Relaxed structures from a DFT study of interstitial H near the interface of nitrided SiO2 on the polar faces of 4H-SiC

They can include metastable forms and reference structures, such as a clean host or a free molecule. Learned potentials proposed many of the starting structures, and made any amorphous part.

A periodic cell (C83H4N13O62Si122, charge +1), relaxed in r2SCAN:
284
Lattice="11.0972 0 0 -0.4268 11.089 0 -0.4669 -0.38 26.8402" pbc="T T T"
C 7.984 0.699 0.546
C 2.023 2.061 0.713
C 6.36 6.524 0.734
C 3.279 7.288 0.692
C 0.194 7.954 0.695
C 10.126 2.936 0.801
N 5.001 1.379 0.918
C 1.208 5.061 0.858
N 8.371 8.78 0.883
N 5.403 9.568 0.855
N 2.445 10.251 0.937
N 10.539 10.97 0.897
N 7.093 3.608 0.954
N 4.188 4.287 0.964
N 9.235 5.837 0.976
Si 9.724 1.131 1.319
Si 5.024 7.86 1.268
Si 1.994 8.557 1.333
Si 10.04 9.297 1.313
Si 7.097 10.011 1.26
Si 1.574 0.326 1.366
Si 6.675 1.9 1.351
Si 3.755 2.589 1.365
Si 0.762 3.331 1.431
Si 8.769 4.131 1.433
Si 5.84 4.774 1.42
Si 2.94 5.515 1.43
Si 8.044 7.087 1.445
Si 4.135 10.761 1.361
Si -0.163 6.252 1.472
C 1.575 0.38 3.249
C 9.68 1.135 3.215
C 6.708 1.86 3.237
C 4.992 7.772 3.183
C 1.985 8.498 3.224
C 10.12 9.241 3.214
C 7.126 10.03 3.183
C 4.139 10.735 3.244
C 3.71 2.594 3.255
C 0.742 3.336 3.291
C 8.828 4.093 3.292
C 5.855 4.836 3.285
C 2.878 5.565 3.291
C -0.126 6.289 3.313
C 7.977 7.058 3.292
Si 6.273 0.143 3.879
Si 3.285 0.871 3.894
Si 0.298 1.606 3.89
Si 8.404 2.355 3.891
Si 5.424 3.093 3.896
Si 2.451 3.83 3.916
Si 10.545 4.561 3.926
Si 7.552 5.327 3.927
Si 4.58 6.064 3.902
Si 1.588 6.788 3.91
Si 9.69 7.542 3.917
Si 6.692 8.302 3.866
Si 3.707 9.008 3.861
Si 0.719 9.742 3.879
Si 8.832 10.49 3.854
C 6.274 0.14 5.777
C 3.289 0.875 5.784
C 0.298 1.608 5.777
C 8.41 2.353 5.78
C 5.43 3.097 5.782
C 2.445 3.835 5.795
C 10.546 4.571 5.8
C 7.555 5.325 5.801
C 4.579 6.064 5.787
C 1.585 6.792 5.795
C 9.687 7.538 5.795
C 6.691 8.284 5.769
C 3.709 9.004 5.766
C 0.725 9.737 5.772
C 8.833 10.481 5.755
Si 1.58 0.372 6.401
Si 9.688 1.112 6.397
Si 6.704 1.862 6.416
Si 3.726 2.602 6.412
Si 0.734 3.336 6.411
Si 8.831 4.085 6.41
Si 5.849 4.825 6.423
Si 2.874 5.564 6.416
Si -0.129 6.305 6.415
Si 7.976 7.051 6.421
Si 4.991 7.785 6.418
Si 2.006 8.514 6.423
Si 10.116 9.261 6.416
Si 7.125 10.001 6.409
Si 4.139 10.73 6.412
C 1.583 0.367 8.279
C 9.688 1.107 8.274
C 6.705 1.864 8.304
C 3.732 2.605 8.288
C 0.735 3.339 8.289
C 8.826 4.091 8.28
C 5.846 4.823 8.309
C 2.877 5.564 8.293
C -0.134 6.31 8.289
C 7.98 7.047 8.311
C 4.991 7.779 8.308
C 2.005 8.513 8.319
C 10.118 9.262 8.306
C 7.125 9.996 8.3
C 4.138 10.728 8.307
Si -0.117 -0.103 8.938
Si 7.985 0.631 8.936
Si 4.996 1.368 8.94
Si 2.034 2.081 8.891
Si 10.093 2.84 8.871
Si 7.13 3.595 8.938
Si 1.163 5.097 8.894
Si 9.267 5.807 8.936
Si 6.271 6.549 8.947
Si 8.411 8.774 8.943
Si 5.419 9.497 8.948
Si 4.143 4.329 8.95
Si 3.287 7.281 8.959
Si 0.291 8.024 8.955
Si 2.429 10.237 8.956
C 10.086 2.838 10.72
C -0.109 -0.095 10.843
C 7.988 0.636 10.833
C 4.992 1.368 10.835
C 2.044 2.071 10.751
C 7.138 3.599 10.832
C 1.165 5.109 10.755
C 9.271 5.804 10.838
C 6.275 6.547 10.842
C 8.414 8.781 10.837
C 5.413 9.487 10.848
C 4.146 4.33 10.859
C 3.279 7.273 10.866
C 0.28 8.02 10.863
C 2.423 10.231 10.867
Si 0.732 3.336 11.16
Si 9.709 1.146 11.443
Si 6.699 1.875 11.447
Si 8.865 4.066 11.444
Si 7.99 7.05 11.444
Si 1.59 0.397 11.508
Si 3.704 2.602 11.468
Si 5.865 4.824 11.484
Si 2.845 5.543 11.496
Si -0.121 6.279 11.495
Si 4.986 7.754 11.499
Si 1.985 8.498 11.494
Si 10.118 9.283 11.483
Si 7.119 10.002 11.461
Si 4.14 10.729 11.468
C 0.735 3.33 12.884
C 9.726 1.173 13.343
C 6.684 1.886 13.317
C 7.999 7.06 13.31
C 7.111 10.011 13.349
C 3.689 2.612 13.379
C 8.902 4.053 13.365
C 5.905 4.834 13.4
C 2.827 5.506 13.436
C 4.969 7.726 13.422
C 1.969 8.489 13.381
C 10.113 9.314 13.395
C 4.137 10.715 13.36
C 1.592 0.419 13.501
C -0.126 6.256 13.452
Si 0.359 1.841 13.909
Si 8.407 2.361 13.934
Si 2.214 3.738 13.9
Si -0.373 4.385 13.91
Si 7.663 5.332 13.933
Si 3.686 8.987 13.938
Si 6.255 0.162 13.953
Si 3.334 0.89 14.017
Si 5.423 3.129 13.996
Si 9.677 7.585 13.966
Si 6.699 8.267 13.98
Si 8.805 10.556 13.954
Si 4.554 5.967 14.063
Si 1.57 6.736 14.089
Si 0.718 9.747 14.08
C 0.736 3.302 15.206
H 6.712 8.26 15.462
O 3.639 0.971 15.645
O 8.389 2.193 15.576
O 7.953 5.453 15.551
O 3.491 8.95 15.564
O 8.557 10.739 15.592
N 6.301 0.41 15.7
O 4.56 5.688 15.708
N 9.508 7.775 15.683
N 5.377 3.106 15.76
N 0.736 9.433 15.834
N 1.641 6.803 15.872
Si 7.924 0.755 16.199
Si 5.059 1.466 16.303
H 0.721 3.276 16.295
Si 2.138 8.448 16.304
Si 8.995 6.316 16.439
Si 5.014 4.497 16.737
O 10.368 5.443 16.712
Si -0.619 8.775 16.712
Si 0.621 6.259 17.179
O 6.13 5.163 17.728
O 0.037 7.683 17.74
O 7.914 0.865 17.782
O 3.919 3.939 17.842
O 8.244 6.753 17.777
O 2.596 8.44 17.835
O 9.752 9.68 17.846
O 4.914 1.522 17.925
Si 6.884 6.339 18.527
O 1.174 5.655 18.61
O 5.975 7.668 18.71
O 0.306 0.636 18.824
Si 4.004 2.598 18.76
O 2.525 1.996 18.988
Si 10.018 10.472 19.222
Si 7.629 0.383 19.282
Si 2.482 8.857 19.374
O 6.047 10.326 19.359
O 2.101 10.426 19.422
Si 1.736 0.742 19.582
O 9.021 -0.212 19.806
Si 5.546 8.824 19.757
O 7.438 5.809 19.955
Si 0.697 6.38 20.014
O 3.96 8.758 20.016
O 10.152 6.214 20.114
O 1.446 7.834 20.11
O 7.394 1.727 20.15
O 4.63 2.826 20.231
O -0.379 9.806 20.57
Si 8.826 5.492 20.713
O 8.941 3.872 20.852
O 1.408 0.874 21.182
O 6.231 8.426 21.173
Si 7.92 2.698 21.339
O 1.176 5.647 21.396
Si 5.133 2.636 21.747
Si 0.21 10.675 21.83
O 6.562 3.396 21.915
O 5.437 1.094 22.171
O 8.603 6.093 22.219
O 7.621 10.417 22.156
O 8.655 1.836 22.504
Si 6.616 9.223 22.505
O 10.535 0.041 22.794
O 3.999 3.169 22.765
O 1.264 9.901 22.796
Si 8.981 0.331 23.006
Si 1.275 5.795 22.988
O 5.337 9.821 23.276
Si 7.649 6.595 23.359
Si 5.28 0.251 23.542
O 2.289 6.959 23.451
O 7.374 8.156 23.451
O 1.831 4.414 23.592
O 6.337 5.713 23.619
O -0.155 6.129 23.716
O 3.718 0.229 23.862
Si 3.183 3.671 24.053
Si 2.031 10.368 24.15
O 8.607 0.002 24.568
O 4.555 7.316 24.696
O 6.128 0.879 24.791
O 4.205 4.673 24.837
Si 5.265 5.873 24.822
O 8.533 6.392 24.816
Si 2.954 7.542 24.795
O 2.572 9.079 24.941
O 1.5 0.135 25.119
O 2.645 2.533 25.063
Si 10.177 5.997 25.116
O -0.05 2.162 25.2
O 8.266 2.359 25.343
Si 7.591 0.856 25.519
O 9.959 4.446 25.457
H 7.901 6.169 25.562
Si 1.425 1.65 25.683
Si 9.732 2.871 25.831
O 6.232 5.941 26.146
O 2.485 6.71 26.114
O -0.378 7.164 26.102
H 0.804 4.673 26.609

A periodic cell (C83H4N13O62Si122, charge -1), relaxed in r2SCAN:
284
Lattice="11.0972 0 0 -0.4268 11.089 0 -0.4669 -0.38 26.8402" pbc="T T T"
C 8.012 0.729 0.571
C 2.059 2.078 0.71
Si 5.906 4.874 0.745
C 0.232 7.977 0.709
C 10.161 2.962 0.819
C 6.398 6.753 0.8
C 3.326 7.31 0.757
N 5.04 1.428 0.934
N 4.179 4.325 0.911
C 1.24 5.093 0.894
N 8.422 8.848 0.917
N 5.43 9.622 0.902
N 10.58 11.006 0.921
N 7.174 3.619 0.959
N 9.272 5.865 1.026
N 2.485 10.28 0.959
Si 9.758 1.165 1.331
Si 10.082 9.33 1.323
Si 7.134 10.051 1.284
Si 1.612 0.356 1.384
Si 6.717 1.959 1.371
Si 3.792 2.648 1.356
Si 0.796 3.361 1.433
Si 8.077 7.14 1.446
Si 5.061 7.914 1.366
Si 2.029 8.579 1.353
Si 4.173 10.81 1.384
Si 8.801 4.168 1.451
Si 2.981 5.538 1.457
Si -0.135 6.28 1.491
C 9.71 1.167 3.234
C 10.157 9.278 3.237
C 7.154 10.07 3.212
C 1.609 0.417 3.271
C 6.737 1.902 3.255
C 3.74 2.643 3.256
C 0.773 3.367 3.305
C 8.86 4.126 3.314
C 5.887 4.89 3.269
C 2.912 5.596 3.318
C -0.091 6.325 3.341
C 8.019 7.104 3.312
C 5.003 7.835 3.256
C 2.016 8.537 3.252
C 4.165 10.782 3.272
Si 6.301 0.191 3.89
Si 3.32 0.925 3.898
Si 0.326 1.642 3.896
Si 8.43 2.396 3.897
Si 5.466 3.193 3.857
Si 2.484 3.868 3.92
Si 10.57 4.596 3.932
Si 7.541 5.36 3.899
Si 4.643 6.077 3.889
Si 1.624 6.819 3.92
Si 9.718 7.574 3.929
Si 6.723 8.335 3.883
Si 3.731 9.053 3.893
Si 0.75 9.777 3.891
Si 8.863 10.523 3.863
C 6.298 0.175 5.796
C 3.313 0.915 5.798
C 0.322 1.643 5.792
C 8.435 2.387 5.795
C 5.454 3.131 5.783
C 2.47 3.869 5.81
C 10.574 4.604 5.816
C 7.587 5.362 5.809
C 4.599 6.104 5.805
C 1.611 6.827 5.815
C 9.716 7.574 5.816
C 6.718 8.319 5.793
C 3.728 9.047 5.8
C 0.75 9.774 5.792
C 8.859 10.515 5.773
Si 1.605 0.409 6.404
Si 9.71 1.147 6.4
Si 6.723 1.903 6.412
Si 3.758 2.641 6.409
Si 0.76 3.371 6.414
Si 8.852 4.124 6.408
Si 5.875 4.862 6.407
Si 2.904 5.6 6.418
Si -0.103 6.338 6.419
Si 8.001 7.079 6.422
Si 5.013 7.815 6.422
Si 2.029 8.549 6.433
Si 10.14 9.293 6.422
Si 7.149 10.034 6.414
Si 4.162 10.77 6.42
C 1.603 0.399 8.291
C 9.709 1.138 8.286
C 6.725 1.897 8.314
C 3.752 2.637 8.298
C 0.754 3.369 8.302
C 8.847 4.12 8.29
C 5.868 4.854 8.315
C 2.895 5.594 8.306
C -0.114 6.34 8.302
C 8 7.077 8.325
C 5.011 7.811 8.322
C 2.023 8.543 8.336
C 10.138 9.293 8.32
C 7.146 10.028 8.314
C 4.158 10.762 8.323
Si -0.099 -0.073 8.94
Si 8.003 0.663 8.938
Si 5.016 1.401 8.942
Si 2.054 2.113 8.892
Si 10.11 2.871 8.875
Si 7.148 3.627 8.937
Si 4.165 4.36 8.948
Si 1.183 5.126 8.899
Si 9.284 5.835 8.939
Si 6.29 6.577 8.947
Si 8.43 8.803 8.946
Si 3.307 7.31 8.962
Si 0.309 8.053 8.96
Si 5.438 9.526 8.951
Si 2.448 10.268 8.959
C 10.1 2.864 10.73
C 8.003 0.661 10.841
C 5.008 1.394 10.843
C 2.058 2.097 10.759
C 7.153 3.626 10.841
C 1.178 5.134 10.765
C 9.285 5.828 10.848
C 8.43 8.806 10.845
C -0.097 -0.069 10.852
C 4.161 4.357 10.864
C 6.289 6.572 10.851
C 3.293 7.299 10.875
C 0.293 8.045 10.874
C 5.429 9.511 10.856
C 2.437 10.257 10.875
Si 0.746 3.362 11.163
Si 9.722 1.172 11.447
Si 6.715 1.9 11.447
Si 8.878 4.091 11.45
Si 8.003 7.074 11.446
Si 1.601 0.422 11.506
Si 3.719 2.629 11.464
Si 5.878 4.849 11.484
Si 2.859 5.568 11.496
Si -0.109 6.303 11.498
Si 5 7.778 11.501
Si 1.998 8.523 11.496
Si 10.131 9.307 11.486
Si 7.135 10.026 11.46
Si 4.154 10.752 11.464
C 0.743 3.353 12.89
C 6.697 1.905 13.319
C 8.007 7.081 13.316
C 7.125 10.03 13.35
C 9.736 1.194 13.354
C 3.699 2.634 13.376
C 8.91 4.073 13.38
C 5.912 4.852 13.404
C 2.835 5.527 13.438
C 4.978 7.745 13.431
C 1.977 8.509 13.386
C 10.122 9.334 13.402
C 4.148 10.732 13.356
C 1.598 0.438 13.5
C -0.121 6.277 13.458
Si 6.268 0.177 13.943
Si 0.369 1.862 13.912
Si 8.415 2.379 13.947
Si 2.224 3.759 13.9
Si -0.364 4.407 13.917
Si 7.666 5.354 13.937
Si 3.693 9.005 13.942
Si 3.34 0.907 13.996
Si 5.433 3.145 13.992
Si 9.682 7.606 13.975
Si 6.708 8.287 13.983
Si 8.816 10.575 13.959
Si 4.56 5.982 14.067
Si 1.574 6.754 14.089
Si 0.726 9.766 14.084
C 0.749 3.324 15.212
H 6.72 8.286 15.465
O 3.634 0.976 15.62
O 8.39 2.2 15.591
O 7.931 5.484 15.558
O 3.492 8.961 15.568
O 8.566 10.752 15.6
N 6.31 0.41 15.687
O 4.551 5.682 15.71
N 9.495 7.806 15.691
N 5.385 3.104 15.756
N 0.74 9.448 15.838
N 1.63 6.812 15.87
Si 7.924 0.759 16.21
Si 5.058 1.458 16.272
H 0.737 3.298 16.302
Si 2.138 8.451 16.305
Si 8.966 6.351 16.451
Si 5.005 4.488 16.738
O 10.338 5.469 16.703
Si -0.622 8.801 16.718
Si 0.6 6.27 17.176
O 6.102 5.164 17.736
O 0.022 7.696 17.733
O 7.898 0.849 17.794
O 3.898 3.899 17.816
O 8.193 6.785 17.777
O 2.602 8.412 17.831
O 4.872 1.464 17.877
O 9.773 9.709 17.861
Si 6.846 6.347 18.549
O 1.137 5.659 18.602
Si 3.97 2.539 18.712
O 5.911 7.661 18.723
O 0.225 0.678 18.907
O 2.479 1.977 18.968
Si 7.585 0.358 19.295
O 5.986 10.319 19.338
O 2.027 10.415 19.345
Si 9.982 10.468 19.271
Si 2.435 8.85 19.363
Si 1.692 0.734 19.6
Si 5.495 8.823 19.779
O 8.527 10.797 19.817
O 7.395 5.809 19.963
Si 0.629 6.38 20.011
O 3.902 8.775 20.032
O 4.681 2.689 20.134
O 10.09 6.153 20.09
O 1.373 7.847 20.073
O 7.366 1.698 20.161
O -0.402 9.805 20.607
Si 8.758 5.49 20.779
O 8.794 3.861 20.938
O 1.442 0.824 21.211
O 6.19 8.429 21.176
Si 7.805 2.655 21.406
O 1.139 5.697 21.38
Si 5.015 2.406 21.682
Si 0.213 10.65 21.881
O 6.386 3.244 21.974
O 5.429 0.893 22.13
O 8.594 6.135 22.24
O 7.633 10.32 22.22
O 8.572 1.77 22.527
O 3.635 2.68 22.469
Si 6.61 9.127 22.559
O 10.528 0.059 22.806
O 1.256 9.857 22.84
Si 8.961 0.281 23.047
Si 1.204 5.701 22.991
O 1.529 4.156 23.339
O 5.337 9.717 23.351
Si 7.717 6.508 23.531
O 2.335 6.726 23.517
O 7.296 8.05 23.496
Si 5.295 0.151 23.573
O 6.447 5.532 23.632
Si 2.919 3.432 23.703
O -0.148 6.138 23.753
O 3.74 0.139 23.928
O 3.965 4.601 23.977
Si 2.074 10.245 24.204
O 8.625 -0.025 24.614
Si 5.181 5.401 24.623
O 6.162 0.85 24.768
O 4.645 6.958 24.775
Si 3.064 7.345 24.817
O 2.56 2.459 24.941
O 8.59 6.429 24.873
O 2.695 8.913 24.864
Si 10.115 6.025 25.142
O 1.543 0.017 25.185
O -0.082 2.043 25.224
O 8.293 2.353 25.346
Si 7.611 0.863 25.542
O 10.05 4.428 25.469
Si 1.412 1.57 25.682
Si 9.756 2.877 25.841
O 5.557 4.544 25.908
O -0.306 7.154 26.134
O 2.542 6.654 26.19
H 0.831 4.722 26.645
H 6.055 6.656 26.592

A periodic cell (C83H4N13O62Si122, charge -1), relaxed in r2SCAN:
284
Lattice="11.0972 0 0 -0.4268 11.089 0 -0.4669 -0.38 26.8402" pbc="T T T"
C 7.986 0.683 0.544
C 2.022 2.064 0.717
C 6.306 6.569 0.714
C 3.282 7.294 0.698
C 0.227 7.971 0.686
C 10.104 2.963 0.814
N 4.985 1.359 0.924
N 7.049 3.519 0.901
C 1.233 5.06 0.862
N 9.336 5.871 0.946
N 8.381 8.787 0.888
N 5.402 9.578 0.866
N 2.448 10.253 0.942
N 10.543 10.979 0.899
N 4.206 4.284 0.976
Si 7.113 9.998 1.249
Si 9.724 1.156 1.307
Si 6.665 1.873 1.332
Si 5.019 7.867 1.267
Si 1.994 8.556 1.327
Si 10.043 9.292 1.291
Si 1.572 0.329 1.359
Si 3.761 2.598 1.358
Si 0.744 3.34 1.423
Si 5.908 4.783 1.438
Si 2.964 5.504 1.42
Si 8.052 7.037 1.398
Si 4.133 10.759 1.364
Si 8.672 4.234 1.469
Si -0.127 6.265 1.453
H 7.563 5.284 1.983
C 9.686 1.123 3.216
C 6.711 1.847 3.239
C 4.998 7.768 3.194
C 1.997 8.495 3.229
C 10.133 9.238 3.21
C 7.13 10.025 3.186
C 1.58 0.376 3.252
C 3.714 2.583 3.26
C 0.755 3.33 3.294
C 8.864 4.056 3.338
C 5.831 4.811 3.321
C 2.883 5.562 3.294
C -0.111 6.284 3.315
C 7.993 7.074 3.289
C 4.142 10.727 3.255
Si 8.841 10.48 3.838
Si 6.28 0.136 3.872
Si 3.289 0.865 3.887
Si 0.301 1.603 3.879
Si 8.414 2.343 3.886
Si 5.426 3.082 3.893
Si 2.46 3.825 3.905
Si 10.555 4.552 3.92
Si 7.563 5.316 3.862
Si 4.585 6.053 3.899
Si 1.594 6.782 3.901
Si 9.695 7.536 3.898
Si 6.707 8.293 3.852
Si 3.716 8.999 3.858
Si 0.725 9.736 3.867
C 6.278 0.131 5.782
C 3.292 0.869 5.788
C 0.302 1.604 5.778
C 8.412 2.34 5.788
C 5.435 3.084 5.791
C 2.452 3.83 5.797
C 10.557 4.567 5.807
C 7.56 5.32 5.788
C 4.582 6.061 5.794
C 1.592 6.787 5.798
C 9.694 7.532 5.793
C 6.697 8.278 5.77
C 3.714 8.999 5.773
C 0.73 9.732 5.772
C 8.839 10.474 5.754
Si 1.583 0.367 6.391
Si 9.69 1.105 6.387
Si 6.709 1.853 6.41
Si 3.732 2.596 6.404
Si 0.739 3.333 6.402
Si 8.832 4.084 6.389
Si 5.863 4.821 6.404
Si 2.881 5.559 6.407
Si -0.123 6.3 6.404
Si 7.98 7.037 6.401
Si 4.998 7.779 6.409
Si 2.011 8.509 6.413
Si 10.12 9.252 6.402
Si 7.131 9.992 6.397
Si 4.144 10.724 6.404
C 1.587 0.362 8.279
C 9.693 1.1 8.274
C 6.708 1.857 8.308
C 3.735 2.599 8.29
C 0.74 3.333 8.291
C 8.83 4.085 8.275
C 5.851 4.818 8.306
C 2.88 5.559 8.294
C -0.129 6.306 8.288
C 7.984 7.042 8.307
C 4.995 7.774 8.309
C 2.008 8.508 8.32
C 10.122 9.257 8.305
C 7.13 9.991 8.3
C 4.142 10.723 8.309
Si -0.114 -0.109 8.928
Si 7.989 0.625 8.928
Si 5 1.363 8.934
Si 2.037 2.076 8.884
Si 10.095 2.836 8.861
Si 7.134 3.59 8.927
Si 4.148 4.324 8.94
Si 1.166 5.092 8.886
Si 9.269 5.801 8.924
Si 6.276 6.542 8.935
Si 3.291 7.276 8.95
Si 0.294 8.019 8.945
Si 8.414 8.767 8.932
Si 5.423 9.492 8.94
Si 2.432 10.232 8.948
C 10.088 2.834 10.717
C -0.107 -0.099 10.841
C 7.99 0.631 10.832
C 4.994 1.363 10.835
C 2.046 2.066 10.751
C 7.14 3.595 10.83
C 1.167 5.104 10.753
C 9.273 5.799 10.834
C 6.277 6.543 10.839
C 8.417 8.777 10.834
C 5.416 9.482 10.847
C 4.149 4.326 10.857
C 3.281 7.269 10.864
C 0.282 8.016 10.861
C 2.425 10.227 10.867
Si 0.734 3.332 11.152
Si 9.711 1.142 11.435
Si 6.702 1.871 11.439
Si 8.867 4.062 11.435
Si 7.992 7.045 11.435
Si 1.592 0.392 11.499
Si 3.706 2.598 11.46
Si 5.867 4.82 11.475
Si 2.847 5.538 11.487
Si -0.12 6.274 11.485
Si 4.988 7.749 11.49
Si 1.986 8.493 11.487
Si 10.12 9.279 11.474
Si 7.122 9.997 11.453
Si 4.142 10.724 11.461
C 0.736 3.327 12.879
C 9.727 1.169 13.339
C 6.686 1.882 13.313
C 8 7.056 13.304
C 7.112 10.007 13.345
C 3.69 2.609 13.375
C 8.902 4.049 13.361
C 5.905 4.83 13.396
C 2.826 5.502 13.432
C -0.127 6.252 13.448
C 4.97 7.722 13.418
C 1.969 8.484 13.377
C 10.114 9.311 13.39
C 4.138 10.71 13.357
C 1.593 0.415 13.498
Si 6.256 0.158 13.948
Si 0.359 1.837 13.903
Si 8.408 2.358 13.928
Si 2.214 3.735 13.894
Si -0.373 4.382 13.904
Si 7.663 5.33 13.927
Si 3.685 8.982 13.934
Si 8.806 10.553 13.948
Si 3.335 0.886 14.01
Si 5.424 3.126 13.991
Si 9.678 7.582 13.959
Si 6.7 8.262 13.973
Si 4.553 5.962 14.056
Si 1.568 6.731 14.086
Si 0.719 9.743 14.073
C 0.736 3.3 15.201
O 7.95 5.454 15.545
H 6.713 8.255 15.455
O 3.639 0.968 15.638
O 8.39 2.192 15.57
O 3.489 8.941 15.56
O 8.555 10.738 15.587
N 6.302 0.408 15.695
O 4.552 5.682 15.701
N 9.505 7.779 15.674
N 5.378 3.104 15.756
N 0.738 9.431 15.826
N 1.631 6.796 15.87
Si 7.923 0.754 16.197
Si 5.059 1.465 16.297
H 0.721 3.275 16.291
Si 2.134 8.438 16.299
Si 8.983 6.325 16.437
Si 5.012 4.496 16.734
O 10.353 5.449 16.714
Si -0.622 8.78 16.703
Si 0.609 6.26 17.186
O 6.12 5.175 17.719
O 0.029 7.69 17.731
O 7.914 0.871 17.777
O 3.914 3.932 17.832
O 8.216 6.781 17.756
O 2.593 8.423 17.828
O 9.756 9.693 17.832
O 4.906 1.518 17.914
Si 6.868 6.356 18.528
O 1.156 5.66 18.614
O 5.945 7.681 18.691
O 0.272 0.656 18.823
Si 3.992 2.589 18.754
O 2.507 1.989 18.955
Si 10.003 10.475 19.221
Si 7.613 0.39 19.282
O 6.018 10.346 19.324
Si 2.461 8.857 19.365
O 2.066 10.425 19.37
Si 1.713 0.744 19.567
Si 5.529 8.842 19.748
O 8.994 -0.242 19.79
O 7.425 5.82 19.939
Si 0.669 6.38 20.032
O 3.939 8.782 20.003
O 7.402 1.741 20.136
O 10.126 6.222 20.104
O 1.423 7.84 20.096
O 4.615 2.803 20.218
O -0.382 9.816 20.559
Si 8.795 5.529 20.756
O 8.911 3.899 20.862
O 6.227 8.452 21.143
O 1.407 0.874 21.165
Si 7.903 2.716 21.345
O 1.163 5.655 21.395
Si 5.112 2.616 21.745
Si 0.199 10.684 21.831
O 6.53 3.392 21.898
O 5.434 1.076 22.154
O 8.572 6.151 22.218
O 7.587 10.434 22.15
O 8.636 1.842 22.494
Si 6.603 9.211 22.506
O 3.957 3.115 22.739
O 10.511 0.057 22.765
O 1.255 9.917 22.79
Si 8.954 0.335 23.007
Si 1.26 5.786 23.005
O 5.302 9.813 23.242
O 2.307 6.935 23.436
O 7.343 8.171 23.449
Si 5.275 0.241 23.538
O 1.813 4.376 23.539
Si 7.728 6.615 23.498
O 6.39 5.714 23.637
O -0.128 6.128 23.738
O 3.711 0.23 23.857
Si 3.165 3.664 24.033
Si 2.026 10.368 24.157
O 8.602 0.003 24.564
O 4.568 7.327 24.617
O 4.189 4.689 24.747
O 6.134 0.867 24.775
Si 5.279 5.878 24.794
O 8.624 6.535 24.816
Si 2.976 7.53 24.777
O 2.561 9.066 24.921
O 1.494 0.14 25.115
O 2.632 2.535 25.058
Si 10.112 6.047 25.121
O -0.069 2.157 25.213
O 8.268 2.357 25.336
O 9.978 4.458 25.438
Si 7.594 0.864 25.526
Si 1.407 1.659 25.689
Si 9.719 2.911 25.848
O 2.545 6.705 26.11
O -0.275 7.158 26.111
O 6.106 5.912 26.167
H 0.805 4.679 26.611
